Relaxed structures from a DFT study of one Ne atom in amorphous HfO2

They can include metastable forms, forms that only their symmetry keeps from distorting, and reference structures, such as a clean host or a free molecule. Many lattices were held, and may come from another functional. Learned potentials proposed many of the starting structures, and made any amorphous part.

A cell of the film with one added Ne (36 Hf, 1 Ne and 72 O atoms), relaxed in r2SCAN+rVV10:
109
Lattice="10.9357 -0.0286 -0.0295 -0.025 11.1974 -0.152 -0.031 -0.1551 10.9693" pbc="T T T"
Hf 2.221 6.03 -0.038
O 3.488 9.023 0.011
O 4.361 6.285 0.141
Hf 10.405 8.07 0.114
O 10.313 0.844 0.303
O 7.76 0.695 0.457
Hf 8.138 5.586 0.51
O 2.24 0.133 1.119
O 9.273 4.016 1.084
Hf 5.126 8.151 1.063
O 2.843 4.471 1.173
O 1.264 7.325 1.155
O 4.266 2.41 1.258
Hf 4.873 4.408 1.293
O 5.596 10.279 1.343
Hf 5.987 1.165 1.389
O 6.672 6.796 1.401
Hf 2.024 9.234 1.497
Hf 2.282 2.23 1.559
O 9.555 6.84 1.565
Hf 9.13 10.875 1.589
O 0.551 3.377 1.781
O 10.716 9.297 1.93
O 6.485 3.094 1.962
O 3.474 7.963 2.286
O 8.191 9.334 2.626
O 7.693 0.679 2.883
O 8.11 5.238 2.874
Hf 10.22 4.423 2.96
O 5.137 5.149 3.135
O 5.662 8.41 3.116
O 5.205 0.723 3.304
Hf 6.45 10.238 3.34
O 10.124 0.29 3.445
Hf 9.702 7.995 3.356
O 1.945 1.589 3.457
Hf 6.684 6.657 3.523
O 2.313 9.823 3.478
Hf 7.165 3.627 3.729
O 9.093 3.024 3.866
O 10.676 6.246 3.949
Hf 3.734 8.351 4.323
Hf 0.895 11.012 4.261
O 0.765 4.072 4.462
O 2.789 6.462 4.64
O 8.143 7.465 4.573
O 10.714 9.168 4.679
O 4.13 3.103 4.813
Hf 8.806 1.156 4.865
Hf 5.011 1.328 5.138
O 6.876 2.211 5.106
O 6.608 5.034 5.099
O 5.298 7.097 5.108
O 7.24 10.923 5.1
Hf 4.309 5.182 5.21
O 4.898 10.082 5.181
O 0.231 1.551 5.343
Hf 1.993 2.648 5.263
Hf 1.041 5.838 5.529
O 3.05 0.808 5.657
O 2.754 8.751 6.01
O 9.461 10.966 6.203
O 2.608 4.482 6.271
O 1.094 10.684 6.473
O 9.143 2.333 6.621
O 0.166 7.307 6.648
Hf 6.786 6.369 6.704
Hf 10.524 9.279 6.731
Hf 6.439 10.148 6.789
Hf 3.171 10.444 6.816
O 7.122 8.331 7.024
O 4.912 5.58 7.079
O 5.353 0.895 7.199
O 8.527 5.424 7.223
Hf 10.779 1.198 7.3
O 1.588 2.297 7.39
O 0.412 4.921 7.399
O 4.786 9.642 7.903
Hf 8.43 3.477 8.121
O 6.433 3.832 8.104
O 9.478 8.283 8.179
Hf 2.091 4.056 8.314
Hf 10.138 6.285 8.278
Ne 2.254 8.189 8.495
O 7.479 10.392 8.511
O 10.612 10.824 8.56
Hf 5.569 2.093 8.775
O 6.539 6.6 8.758
O 2.751 10.863 8.857
O 10.004 2.083 9.031
O 4.011 3.371 8.985
O 3.018 5.75 9.003
O 7.543 1.854 9.105
Hf 5.057 5.288 9.144
Hf 7.636 8.368 9.199
O 9.315 4.494 9.633
Hf 8.791 0.34 9.761
O 0.448 6.756 9.795
Hf 4.492 10.113 9.838
O 1.082 4.341 10.062
O 8.728 6.888 10.134
O 5.936 8.703 10.234
Hf 1.164 -0.01 10.277
O 5.242 0.774 10.316
O 1.513 1.972 10.612
O 6.27 4.464 10.739
O 0.865 9.325 10.657
O 8.917 9.493 10.671
Hf 10.625 3.058 10.78

A cell of the film with one added Ne (36 Hf, 1 Ne and 72 O atoms), relaxed in r2SCAN+rVV10:
109
Lattice="10.9357 -0.0286 -0.0295 -0.025 11.1974 -0.152 -0.031 -0.1551 10.9693" pbc="T T T"
Hf 2.084 5.977 -0.024
O 3.518 8.996 0.013
Hf 10.447 8.168 0.074
O 10.297 0.821 0.249
O 4.268 6.206 0.194
O 7.748 0.72 0.442
Hf 8.398 5.699 0.646
O 2.242 0.125 1.105
O 10.258 4.928 1.069
O 1.24 7.366 1.149
Hf 5.127 8.069 1.051
O 2.67 4.391 1.218
Hf 4.741 4.343 1.291
O 6.603 6.558 1.324
Hf 5.962 1.171 1.417
O 5.582 10.278 1.37
O 4.211 2.369 1.469
O 9.333 7.267 1.546
Hf 2.053 9.252 1.507
Hf 2.228 2.129 1.614
Hf 9.132 10.929 1.597
O 6.539 3.145 1.817
O 0.307 2.904 1.896
O 10.79 9.419 1.912
O 3.503 7.982 2.303
O 8.235 9.443 2.711
O 8.255 5.181 2.786
O 7.653 0.715 2.873
Hf 10.359 4.347 3.013
O 5.761 8.351 3.058
O 5.252 5.038 3.176
Hf 6.443 10.238 3.34
O 5.217 0.732 3.364
Hf 9.756 8.084 3.364
O 10.102 0.344 3.451
O 2.005 1.533 3.521
Hf 6.757 6.628 3.533
O 2.326 9.823 3.501
Hf 7.141 3.628 3.643
O 9.059 2.962 3.739
O 10.806 6.318 3.813
Hf 0.892 11.063 4.235
Hf 3.771 8.364 4.34
O 0.925 4.112 4.389
O 8.235 7.451 4.528
O 2.872 6.466 4.57
O 10.733 9.267 4.68
Hf 8.769 1.203 4.861
O 4.181 3.091 4.877
O 6.894 2.28 5.077
O 6.759 5.052 5.119
O 5.358 7.064 5.075
O 7.162 10.995 5.139
Hf 5.091 1.31 5.226
Hf 4.353 5.169 5.19
O 4.916 10.011 5.179
O 0.233 1.609 5.326
Hf 2.07 2.637 5.298
Ne 9.409 4.851 5.394
Hf 1.119 5.925 5.43
O 3.116 0.829 5.721
O 2.767 8.714 6.042
O 2.606 4.541 6.215
O 9.429 11.018 6.197
O 1.118 10.745 6.458
O 9.116 2.408 6.63
O 0.214 7.416 6.561
Hf 10.54 9.386 6.715
Hf 6.779 6.241 6.835
Hf 6.431 10.098 6.828
Hf 3.188 10.431 6.835
O 4.87 5.618 7.074
O 7.086 8.215 7.091
O 5.357 0.817 7.28
Hf 10.732 1.269 7.278
O 0.4 5.023 7.264
O 1.531 2.333 7.357
O 8.571 5.455 7.574
O 4.785 9.571 7.923
O 6.438 3.855 8.018
O 9.497 8.377 8.149
Hf 2.008 4.098 8.218
Hf 10.268 6.467 8.165
Hf 8.385 3.442 8.255
O 3.879 3.343 8.483
O 7.473 10.295 8.536
O 10.611 10.875 8.528
Hf 5.494 2.183 8.874
O 6.469 6.499 8.917
O 2.761 10.823 8.857
O 7.479 1.732 8.967
O 10.004 2.146 9.038
O 2.93 5.744 9.046
Hf 4.91 5.223 9.125
Hf 7.64 8.283 9.223
Hf 8.756 0.322 9.739
O 0.518 6.828 9.742
O 0.928 4.328 9.948
Hf 4.518 10.091 9.853
O 8.876 6.816 10.05
Hf 1.159 0.024 10.231
O 8.74 4.022 10.217
O 5.978 8.687 10.281
O 5.163 0.784 10.371
O 5.503 3.771 10.444
O 1.508 1.995 10.622
O 0.921 9.36 10.612
O 8.914 9.486 10.663
Hf 10.622 3.041 10.877

A cell of the film with one added Ne (36 Hf, 1 Ne and 72 O atoms), relaxed in r2SCAN+rVV10:
109
Lattice="10.9357 -0.0286 -0.0295 -0.025 11.1974 -0.152 -0.031 -0.1551 10.9693" pbc="T T T"
Hf 2.246 6.032 -0.054
O 3.478 8.947 -0.003
O 4.382 6.258 0.135
Hf 10.421 8.033 0.132
O 10.301 0.821 0.311
O 7.74 0.596 0.486
Hf 8.145 5.565 0.513
O 2.253 0.11 1.113
O 9.258 3.978 1.075
Hf 5.133 8.123 1.075
O 4.27 2.388 1.245
O 2.86 4.454 1.154
O 1.279 7.294 1.161
Hf 4.886 4.383 1.29
O 5.556 10.247 1.313
Hf 5.971 1.125 1.376
O 6.686 6.776 1.407
Hf 2.282 2.231 1.533
Hf 2.038 9.208 1.499
O 9.586 6.781 1.585
Hf 9.157 10.834 1.594
O 0.56 3.402 1.759
O 10.73 9.256 1.936
O 6.482 3.051 1.972
O 3.487 7.94 2.299
O 8.2 9.287 2.595
O 7.735 0.646 2.904
Hf 10.217 4.431 2.943
O 8.105 5.199 2.871
O 5.133 5.135 3.131
O 5.676 8.391 3.126
O 5.217 0.679 3.294
Hf 6.483 10.212 3.346
O 10.179 0.257 3.44
O 1.937 1.606 3.422
Hf 9.717 7.985 3.374
Hf 6.695 6.627 3.523
O 2.337 9.795 3.482
Hf 7.178 3.574 3.733
O 9.111 2.999 3.85
O 10.679 6.243 3.965
Hf 3.75 8.346 4.342
Hf 0.968 11.008 4.297
O 0.767 4.082 4.445
O 8.156 7.428 4.576
O 2.8 6.473 4.652
O 10.733 9.166 4.694
Hf 8.873 1.114 4.819
O 4.11 3.09 4.794
Hf 4.947 1.31 5.111
O 6.858 2.111 5.065
O 6.613 4.986 5.098
O 5.317 7.073 5.112
O 7.362 10.739 5.077
Hf 1.977 2.66 5.233
Hf 4.318 5.174 5.205
O 4.926 10.088 5.177
O 0.242 1.552 5.334
O 2.975 0.744 5.549
Hf 1.052 5.845 5.532
O 2.809 8.761 6.058
O 9.527 11.003 6.201
O 2.617 4.482 6.254
O 1.119 10.684 6.504
O 9.247 2.436 6.609
Hf 6.808 6.317 6.706
O 0.217 7.322 6.668
Hf 10.548 9.288 6.747
Hf 6.423 10.065 6.768
Hf 3.191 10.477 6.85
O 7.116 8.285 7.028
Ne 7.494 1.019 7.109
O 4.926 5.552 7.078
O 5.126 0.876 7.21
O 8.557 5.409 7.235
Hf 10.805 1.222 7.306
O 1.637 2.293 7.378
O 0.436 4.924 7.395
O 4.791 9.604 7.918
O 6.441 3.78 8.054
Hf 8.453 3.476 8.152
O 9.469 8.27 8.154
Hf 2.112 4.069 8.297
Hf 10.168 6.292 8.276
O 7.466 10.362 8.522
O 10.603 10.827 8.566
Hf 5.544 2.08 8.788
O 6.578 6.555 8.762
O 2.738 10.793 8.878
O 9.985 2.069 9.04
O 4.026 3.373 9.034
O 3.039 5.768 8.979
Hf 5.074 5.282 9.149
Hf 7.653 8.35 9.215
O 7.524 1.923 9.283
O 9.361 4.505 9.636
Hf 8.772 0.334 9.788
O 0.489 6.774 9.778
Hf 4.492 10.061 9.856
O 1.109 4.337 10.047
O 8.756 6.872 10.144
O 5.94 8.649 10.232
Hf 1.152 -0.042 10.283
O 5.221 0.74 10.31
O 1.496 1.949 10.597
O 6.289 4.449 10.737
O 0.867 9.298 10.668
O 8.941 9.458 10.668
Hf 10.633 3.065 10.769

A cell of the film with one added Ne (36 Hf, 1 Ne and 72 O atoms), relaxed in r2SCAN+rVV10:
109
Lattice="10.9357 -0.0286 -0.0295 -0.025 11.1974 -0.152 -0.031 -0.1551 10.9693" pbc="T T T"
Hf 2.229 6.064 -0.038
O 3.46 8.965 0.019
Hf 10.411 8.078 0.124
O 4.366 6.28 0.159
O 10.305 0.831 0.321
O 7.748 0.682 0.465
Hf 8.13 5.585 0.505
O 2.284 0.128 1.101
O 9.279 4.021 1.074
Hf 5.122 8.162 1.079
O 2.832 4.475 1.165
O 1.258 7.33 1.175
O 4.256 2.403 1.261
Hf 4.858 4.394 1.298
Hf 5.976 1.162 1.401
O 6.68 6.831 1.379
O 5.566 10.279 1.36
Hf 2.024 9.242 1.523
Hf 2.278 2.238 1.56
O 9.562 6.841 1.572
Hf 9.12 10.883 1.612
O 0.548 3.384 1.782
O 10.716 9.312 1.937
O 6.462 3.074 1.98
O 3.477 7.98 2.319
O 8.205 9.355 2.706
O 8.067 5.207 2.802
O 7.681 0.686 2.899
Hf 10.225 4.43 2.953
O 5.115 5.154 3.127
O 5.671 8.427 3.137
O 5.2 0.732 3.329
Hf 9.739 7.986 3.344
Hf 6.44 10.259 3.374
O 10.12 0.319 3.457
O 1.958 1.594 3.451
Hf 6.66 6.645 3.5
O 2.311 9.843 3.503
Hf 7.161 3.631 3.727
O 9.098 3.046 3.873
O 10.702 6.248 3.944
Hf 0.884 11.042 4.279
O 0.794 4.091 4.445
Hf 3.724 8.371 4.363
O 8.194 7.295 4.484
O 2.785 6.49 4.657
O 10.776 9.168 4.692
O 4.161 3.124 4.818
Hf 8.812 1.193 4.895
O 6.898 2.248 5.141
O 6.587 5.029 5.096
O 5.294 7.094 5.109
Hf 5.042 1.35 5.164
Hf 4.309 5.199 5.212
O 4.884 10.075 5.209
O 7.185 10.991 5.156
O 0.272 1.607 5.346
Hf 2.023 2.668 5.258
Hf 1.046 5.847 5.533
O 3.082 0.842 5.662
Ne 8.54 9.057 5.776
O 2.748 8.763 6.08
O 9.57 11.063 6.173
O 2.612 4.505 6.269
O 1.128 10.747 6.484
O 9.177 2.389 6.629
Hf 6.762 6.317 6.744
O 0.214 7.337 6.681
Hf 10.618 9.298 6.764
Hf 6.374 10.156 6.843
Hf 3.167 10.484 6.838
O 4.896 5.577 7.103
O 6.878 8.277 7.138
O 5.329 0.908 7.234
O 8.54 5.427 7.227
Hf 10.809 1.246 7.309
O 1.628 2.329 7.403
O 0.411 4.939 7.401
O 4.746 9.7 7.964
Hf 8.431 3.489 8.133
O 6.434 3.839 8.099
O 9.426 8.293 8.121
Hf 2.1 4.099 8.31
Hf 10.141 6.312 8.282
O 7.527 10.379 8.48
O 10.617 10.828 8.556
Hf 5.566 2.112 8.803
O 6.584 6.527 8.835
O 2.704 10.845 8.873
O 4.008 3.397 9.019
O 3.019 5.803 9.002
O 7.54 1.851 9.107
O 10.001 2.085 9.052
Hf 5.049 5.297 9.179
Hf 7.616 8.355 9.221
O 9.324 4.511 9.636
Hf 8.79 0.34 9.771
O 0.475 6.812 9.774
Hf 4.429 10.127 9.893
O 1.088 4.374 10.062
O 8.762 6.9 10.134
O 5.91 8.728 10.232
Hf 1.138 -0.004 10.296
O 5.232 0.779 10.329
O 1.501 1.979 10.618
O 0.866 9.332 10.676
O 8.911 9.489 10.686
Hf 10.636 3.085 10.774
O 6.265 4.436 10.76

A cell of the film with one added Ne (36 Hf, 1 Ne and 72 O atoms), relaxed in r2SCAN+rVV10:
109
Lattice="10.7295 0.3546 -0.2047 0.3523 11.1842 -0.2628 -0.1963 -0.2633 11.0769" pbc="T T T"
O 8.046 9.129 -0.317
O 10.365 8.024 -0.068
O 10.235 11.045 0.011
O 1.211 2.226 0.426
O 3.906 4.508 0.381
O 5.76 9.993 0.516
Ne 3.334 9.578 0.589
Hf 0.784 6.078 0.696
O 9.127 3.621 0.885
O 5.085 6.67 1.006
Hf 6.538 8.152 0.955
O 7.498 5.574 1.093
Hf 1.238 0.083 1.246
Hf 5.1 0.771 1.237
Hf 8.926 1.578 1.189
O 2.538 7.145 1.192
Hf 9.752 9.448 1.31
Hf 2.838 2.971 1.488
Hf 5.67 4.633 1.502
O 6.976 1.573 1.646
O 3.04 0.81 1.74
O 1.658 4.59 1.759
O 1.054 9.578 1.915
O 4.832 2.76 2.027
O 8.181 8.287 2.112
O 10.278 6.025 2.157
O 9.058 11.072 2.365
O 0.066 1.126 2.492
Hf 8.784 4.635 2.673
O 5.617 8.475 2.685
Hf 3.992 7.22 2.774
O 6.853 3.98 3.108
O 5.42 0.228 3.244
O 8.744 2.507 3.213
O 10.308 8.742 3.2
O 3.323 9.262 3.219
O 4.819 5.398 3.274
O 2.438 3.19 3.583
Hf 6.672 1.883 3.677
Hf 1.088 4.887 3.714
O 2.119 6.724 3.837
Hf 1.493 8.844 3.854
Hf 9.822 0.927 3.983
O 7.875 6.131 4.141
Hf 8.589 8.111 4.092
O 10.089 4.611 4.294
Hf 5.052 9.76 4.274
O 1.057 10.658 4.615
O 4.441 7.601 4.795
O 5.387 2.953 4.876
Hf 6.183 4.937 4.936
O 6.983 9.128 4.874
O 7.975 0.972 5.119
O 10.044 7.132 5.244
Hf 3.436 3.328 5.292
O 10.546 1.971 5.603
O 2.004 4.77 5.581
O 7.896 3.779 5.723
O 9.358 9.514 5.664
O 5.513 0.116 5.771
Hf 3.037 6.589 5.914
O 1.768 8.301 5.887
Hf 9.023 5.554 6.007
O 3.57 10.259 5.965
O 4.479 5.028 6.076
Hf 7.731 10.657 6.111
O 2.912 1.706 6.239
Hf 1.294 0.439 6.598
O 7.019 6.037 6.588
Hf 10.704 8.404 6.77
Hf 9.102 2.586 6.904
O 10.203 4.284 7.11
Hf 4.378 0.417 7.402
O 4.148 7.566 7.377
O 1.503 6.524 7.518
O 0.903 9.973 7.492
O 8.501 0.767 7.707
O 9.711 6.75 7.73
Hf 2.893 9.16 7.887
O 6.699 11.039 7.878
O 5.072 2.247 8.194
Hf 5.887 6.763 8.151
O 7.176 8.382 8.215
O 2.501 0.351 8.292
O 0.07 1.372 8.379
Hf 0.743 4.994 8.531
O 9.759 9.252 8.528
O 4.584 10.001 8.504
O 8.038 3.328 8.578
O 2.195 3.449 8.781
Hf 10.29 11.163 8.962
Hf 6.895 1.642 9.135
O 4.517 5.46 9.114
Hf 8.845 7.614 9.411
O 7.436 6.114 9.521
Hf 4.226 3.52 9.587
O 2.583 8.217 9.553
Hf 6.233 9.707 9.573
Hf 1.69 1.618 9.659
O 10.039 5.266 10.008
O 5.349 7.799 9.993
O 1.418 10.882 10.026
O 1.763 5.657 10.116
O 8.576 1.34 10.208
Hf 8.124 4.393 10.359
O 5.902 0.507 10.476
O 6.187 3.389 10.484
Hf 3.465 6.719 10.485
O 3.516 1.838 10.618

A cell of the film with one added Ne (36 Hf, 1 Ne and 72 O atoms), relaxed in r2SCAN+rVV10:
109
Lattice="10.7295 0.3546 -0.2047 0.3523 11.1842 -0.2628 -0.1963 -0.2633 11.0769" pbc="T T T"
O 7.99 9.172 -0.314
O 10.088 7.572 -0.057
O 10.272 10.832 -0.036
O 1.243 3.226 0.23
O 4.003 4.543 0.393
Hf 0.556 5.227 0.536
O 5.58 10.037 0.466
O 9.213 3.456 0.82
Hf 6.462 8.262 0.959
Hf 8.912 1.397 1.146
O 7.629 5.349 1.121
O 5.324 6.599 1.064
O 3.191 7.841 1.139
Hf 1.637 11.015 1.054
Hf 5.012 0.811 1.185
Hf 9.749 9.225 1.251
Hf 2.887 3.12 1.52
Hf 5.75 4.635 1.54
O 6.955 1.481 1.637
O 2.926 0.918 1.658
Ne 1.12 7.14 1.691
O 2.056 4.955 1.934
O 1.018 9.402 1.933
O 4.835 2.767 2.06
O 10.328 5.692 2.116
O 8.128 8.208 2.115
O 9.108 10.928 2.291
O 0.116 1.007 2.375
Hf 8.815 4.428 2.691
O 5.61 8.578 2.721
Hf 4.104 7.241 2.801
O 5.315 0.253 3.22
O 8.776 2.377 3.151
O 6.876 3.887 3.161
O 10.286 8.643 3.214
O 4.91 5.404 3.333
O 3.267 9.435 3.289
O 2.366 3.219 3.627
Hf 6.608 1.813 3.667
Hf 1.123 4.942 3.779
O 2.204 6.774 3.899
Hf 1.499 8.815 3.9
Hf 9.798 0.813 3.951
O 7.907 6.078 4.149
Hf 8.561 8.074 4.102
O 10.11 4.578 4.332
Hf 5.002 9.816 4.292
O 1.02 10.618 4.649
O 4.434 7.738 4.844
O 5.369 2.925 4.911
O 6.974 9.134 4.87
O 7.935 0.853 5.013
Hf 6.232 4.885 4.965
Hf 3.434 3.369 5.311
O 10.078 7.118 5.264
O 10.498 1.924 5.549
O 7.931 3.742 5.732
O 2.008 4.827 5.654
O 9.349 9.49 5.679
O 5.472 0.136 5.784
Hf 3.076 6.634 5.938
O 1.769 8.334 5.932
Hf 9.061 5.532 5.999
O 3.47 10.347 6.026
O 4.506 5.07 6.085
Hf 7.706 10.63 6.099
O 2.88 1.754 6.226
Hf 1.281 0.477 6.615
O 7.049 6.014 6.6
Hf 10.692 8.417 6.798
Hf 9.156 2.594 6.926
O 10.277 4.295 7.079
Hf 4.328 0.477 7.421
O 4.138 7.588 7.435
O 1.577 6.643 7.595
O 0.903 10.019 7.558
O 8.518 0.741 7.662
O 9.746 6.749 7.755
Hf 2.872 9.168 7.852
O 6.676 11.038 7.861
O 5.064 2.278 8.188
Hf 5.885 6.724 8.154
O 7.115 8.39 8.201
O 2.465 0.523 8.347
O 0.054 1.433 8.351
O 7.997 3.26 8.545
Hf 0.805 5.048 8.489
O 9.755 9.242 8.54
O 4.533 10.054 8.473
O 2.274 3.585 8.7
Hf 10.284 11.164 8.947
Hf 6.866 1.614 9.092
O 4.527 5.49 9.124
Hf 8.767 7.62 9.384
O 7.425 6.059 9.51
Hf 6.168 9.729 9.546
Hf 4.265 3.58 9.604
O 2.509 8.476 9.637
Hf 1.63 1.843 9.662
O 10.005 4.871 9.745
O 5.327 7.823 9.982
O 8.519 1.187 10.189
Hf 8.082 4.298 10.34
O 1.64 5.779 10.255
O 5.817 0.53 10.443
O 0.912 0.123 10.472
O 6.199 3.331 10.469
Hf 3.413 6.924 10.471
O 3.442 1.911 10.641

A cell of the film with one added Ne (36 Hf, 1 Ne and 72 O atoms), relaxed in r2SCAN+rVV10:
109
Lattice="10.7295 0.3546 -0.2047 0.3523 11.1842 -0.2628 -0.1963 -0.2633 11.0769" pbc="T T T"
O 8.006 9.19 -0.332
O 10.105 7.682 -0.074
O 10.208 10.991 -0.047
O 1.218 2.38 0.435
O 3.922 4.521 0.41
O 5.613 9.998 0.475
Hf 0.31 5.523 0.557
O 9.262 3.597 0.892
Hf 6.502 8.216 0.947
O 7.578 5.38 1.107
O 5.299 6.579 1.055
Hf 1.253 0.059 1.246
Hf 5.065 0.783 1.214
Hf 8.915 1.534 1.166
O 3.152 7.775 1.157
Hf 9.751 9.385 1.257
Hf 2.841 3.03 1.504
Hf 5.706 4.606 1.544
O 6.96 1.595 1.634
O 3.02 0.813 1.723
O 1.738 4.758 1.766
Ne 1.099 7.258 1.768
O 1.05 9.584 1.887
O 4.806 2.745 2.08
O 8.188 8.244 2.08
O 10.207 5.928 2.227
O 9.046 11.011 2.282
O 0.05 1.082 2.461
Hf 8.783 4.513 2.734
O 5.683 8.539 2.719
Hf 4.134 7.249 2.802
O 5.409 0.228 3.22
O 8.741 2.433 3.204
O 6.851 3.936 3.168
O 10.303 8.791 3.206
O 4.846 5.373 3.335
O 3.346 9.371 3.285
O 2.394 3.244 3.582
Hf 6.637 1.848 3.682
Hf 1.097 4.946 3.734
O 2.209 6.763 3.843
Hf 1.541 8.865 3.849
Hf 9.799 0.837 3.961
Hf 8.599 8.097 4.07
O 7.897 6.107 4.159
O 10.13 4.582 4.337
Hf 5.058 9.796 4.291
O 1.072 10.659 4.608
O 4.489 7.69 4.845
O 5.393 2.936 4.931
O 7.015 9.128 4.874
Hf 6.218 4.913 4.978
O 7.953 0.891 5.055
O 10.078 7.131 5.243
Hf 3.445 3.374 5.275
O 10.498 1.927 5.571
O 2.022 4.824 5.595
O 7.944 3.771 5.713
O 9.376 9.507 5.67
O 5.511 0.135 5.771
Hf 3.076 6.631 5.912
O 1.775 8.321 5.887
Hf 9.059 5.553 6.011
O 3.528 10.321 5.981
O 4.503 5.06 6.111
Hf 7.735 10.635 6.101
O 2.894 1.766 6.219
Hf 1.295 0.471 6.583
O 7.049 6.019 6.616
Hf 10.717 8.415 6.775
Hf 9.139 2.61 6.929
O 10.261 4.3 7.104
Hf 4.355 0.454 7.391
O 4.144 7.589 7.413
O 0.896 10.006 7.494
O 1.567 6.575 7.557
O 8.501 0.764 7.692
O 9.75 6.754 7.762
Hf 2.874 9.187 7.872
O 6.684 11.015 7.859
O 5.062 2.246 8.21
Hf 5.846 6.703 8.155
O 7.106 8.371 8.199
O 2.483 0.435 8.291
O 0.062 1.418 8.372
O 7.921 3.301 8.496
Hf 0.814 5.016 8.525
O 9.746 9.27 8.515
O 4.543 10.052 8.487
O 2.227 3.522 8.814
Hf 10.286 11.184 8.94
Hf 6.883 1.595 9.09
O 4.513 5.449 9.129
Hf 8.733 7.662 9.335
O 7.456 6.051 9.522
Hf 4.246 3.532 9.622
O 2.54 8.347 9.58
Hf 6.166 9.711 9.557
Hf 1.671 1.683 9.674
O 10.018 4.81 9.813
O 5.337 7.784 9.984
O 8.582 1.398 10.193
O 1.038 -0.205 10.298
Hf 8.034 4.268 10.342
O 1.572 5.777 10.292
O 5.911 0.49 10.473
O 6.17 3.321 10.502
Hf 3.416 6.846 10.507
O 3.51 1.846 10.638

A cell of the film with one added Ne (36 Hf, 1 Ne and 72 O atoms), relaxed in r2SCAN+rVV10:
109
Lattice="11.1185 0.2021 -0.3228 0.2036 11.0423 -0.1476 -0.3226 -0.1472 10.8164" pbc="T T T"
O 3.318 0.96 -0.098
O 10.13 9.814 -0.089
O 3.477 6.965 0.037
O 11.175 5.757 0.224
Hf 1.149 1.337 0.273
O 1.996 3.352 0.269
Hf 8.523 8.468 0.382
O 5.189 10.163 0.381
Hf 5.067 8.081 0.465
Hf 6.944 5.319 0.645
O 1.814 10.354 0.704
O 8.271 1.398 0.857
Hf 2.106 5.656 0.87
Hf 3.937 2.828 0.978
O 8.677 4.359 1.113
Hf 6.662 0.227 1.15
Hf 0.601 8.787 1.259
O 5.756 3.846 1.352
O 8.138 6.722 1.466
Hf 9.693 2.655 1.611
O 10.133 7.986 1.65
Hf 3.593 10.792 1.555
O 5.557 6.475 1.663
O 7.122 9.201 1.811
Hf 9.917 5.919 1.869
O 4.968 1.231 2.011
O 3.362 4.587 2.021
O 3.905 8.791 2.038
O -0.008 1.028 2.115
O 2.414 1.564 2.172
O 1.719 7.178 2.156
O 11.029 4.185 2.283
O 7.154 0.417 3.142
Hf 4.976 5.271 3.171
O 0.909 9.48 3.223
O 3.124 10.583 3.605
O 9.483 2.665 3.738
Hf 2.734 8.363 3.698
Hf 1.102 0.614 3.814
Hf 7.261 9.579 3.827
O 9.614 5.773 3.866
Hf 5.404 1.328 4.019
O 4.814 3.335 4.001
O 4.04 6.826 3.999
O 6.84 5.3 4.089
O 9 8.423 4.204
O 10.246 0.223 4.255
Hf 10.924 4.084 4.31
Hf 10.77 9.335 4.624
O 5.554 10.472 4.603
O 1.734 4.89 4.662
O 1.252 2.382 4.807
O 6.896 2.059 5.014
O 6.562 8.017 5.031
Hf 8.179 6.645 5.096
O 1.099 7.648 5.063
Hf 8.856 1.404 5.241
Hf 3.054 3.465 5.33
O 3.818 1.536 5.395
O 3.703 8.711 5.539
O 8.086 10.579 5.484
Hf 6.423 3.913 5.712
O 4.54 5.046 5.655
O 1.678 10.784 5.651
Hf 3.826 10.681 5.904
O 10.8 5.104 6.029
Hf 4.761 7.052 6.072
O 8.437 3.372 6.259
Hf 1.302 6.059 6.303
O 10.67 9.75 6.538
O 6.988 5.667 6.588
O 10.223 1.589 6.766
O 8.519 7.669 6.909
Hf 7.197 9.415 6.94
O 2.399 4.016 7.102
O 3.002 6.834 7.229
O 5.487 3.025 7.254
O 5.518 10.487 7.414
O 5.961 7.79 7.591
Hf 0.778 0.048 7.741
O 2.906 0.14 7.895
O 0.298 6.996 7.921
Hf 9.42 3.115 7.975
O 8.556 10.042 8.204
Hf 7.424 6.503 8.428
Hf 10.425 9.004 8.436
O 8.901 5.058 8.466
O 1.428 9.296 8.5
Ne 4.446 5.573 8.73
O 7.884 2.016 8.809
O 0.011 3.822 8.815
O 1.192 1.606 9.011
Hf 2.017 3.434 8.989
Hf 2.302 7.567 9.034
O 10.776 11.051 8.957
Hf 5.923 2.814 9.096
Hf 10.666 5.914 9.064
Hf 4.423 10.708 9.197
O 9.066 7.436 9.438
O 3.966 8.705 9.388
O 6.589 4.68 9.511
O 1.715 5.441 9.54
O 3.962 3.222 9.804
Hf 8.713 0.399 9.888
O 5.587 1.068 10.096
O 6.503 7.208 10.262
O 0.553 7.679 10.285
O 10.037 2.173 10.423
O 7.405 10.051 10.362
